Relaxed surfaces of Ba3K2Ta2Re2O13 (Cmcm)

Miller indices refer to the conventional cell with roughly a = 5.7 Å, b = 37.6 Å, c = 5.7 Å. A slab's termination, or an adsorbate's site, needn't be the most stable one. Unless it was free, the lattice is the bulk crystal's, which may come from another functional.

A (010) slab (12 Ba, 8 K, 52 O, 8 Re and 8 Ta atoms), relaxed in r2SCAN:
88
Lattice="8.0316 0 0 0.0001 8.0433 0 0 0 31.9506" pbc="T T F"
O 1.003 1.003 7.911
O 5.019 5.025 7.911
O 5.02 1.004 7.959
Ba 3.011 3.014 7.996
Ba 7.027 3.014 7.997
O 1.004 5.025 7.959
Ba 3.011 7.036 7.997
Ba 7.026 7.035 7.996
Re 1.004 1.003 9.922
O 3.02 1.003 9.887
O 7.019 1.003 9.888
O 1.003 3.025 9.884
O 5.019 3.004 9.884
O 3.003 5.025 9.888
Re 5.019 5.025 9.922
O 7.036 5.025 9.887
O 1.003 7.025 9.884
O 5.019 7.047 9.884
Ta 5.019 1.003 9.984
Ta 1.004 5.025 9.984
O 5.019 1.003 11.934
O 1.003 5.025 11.934
O 1.003 1.004 11.952
K 3.011 3.014 11.966
K 7.027 3.014 11.966
O 5.019 5.025 11.952
K 3.011 7.036 11.966
K 7.027 7.036 11.966
Ta 1.003 1.003 13.87
Re 5.019 1.003 13.936
Re 1.003 5.025 13.936
Ta 5.019 5.025 13.87
O 3.002 1.003 13.97
O 7.036 1.003 13.97
O 1.003 3 13.98
O 5.019 3.028 13.979
O 3.021 5.025 13.97
O 7.017 5.025 13.97
O 1.003 7.05 13.979
O 5.019 7.022 13.98
O 1.003 1.003 15.965
O 5.019 1.003 15.986
Ba 3.011 3.014 15.975
Ba 7.027 3.014 15.975
O 1.003 5.025 15.986
O 5.019 5.025 15.965
Ba 3.011 7.036 15.975
Ba 7.027 7.036 15.975
Re 1.003 1.003 18.015
O 3.02 1.003 17.98
O 7.017 1.003 17.98
O 1.003 3.028 17.971
O 5.019 3 17.971
O 3.002 5.025 17.98
Re 5.019 5.025 18.015
O 7.036 5.025 17.98
O 1.003 7.022 17.971
O 5.019 7.05 17.971
Ta 5.019 1.003 18.081
Ta 1.003 5.025 18.081
O 1.003 1.003 20.017
O 5.019 1.003 19.999
K 3.011 3.014 19.984
K 7.027 3.014 19.984
O 1.003 5.025 19.999
O 5.019 5.025 20.017
K 3.011 7.036 19.984
K 7.027 7.036 19.984
Ta 1.003 1.003 21.966
Re 5.018 1.003 22.029
Re 1.003 5.025 22.029
Ta 5.018 5.025 21.966
O 3.002 1.004 22.063
O 7.035 1.003 22.063
O 1.003 3.003 22.067
O 5.019 3.025 22.067
O 3.019 5.025 22.063
O 7.018 5.025 22.063
O 1.003 7.046 22.067
O 5.019 7.025 22.067
O 1.002 1.003 23.992
O 5.019 1.003 24.039
Ba 3.011 3.014 23.954
Ba 7.027 3.015 23.954
O 1.003 5.025 24.039
O 5.018 5.025 23.992
Ba 3.011 7.036 23.954
Ba 7.027 7.036 23.954
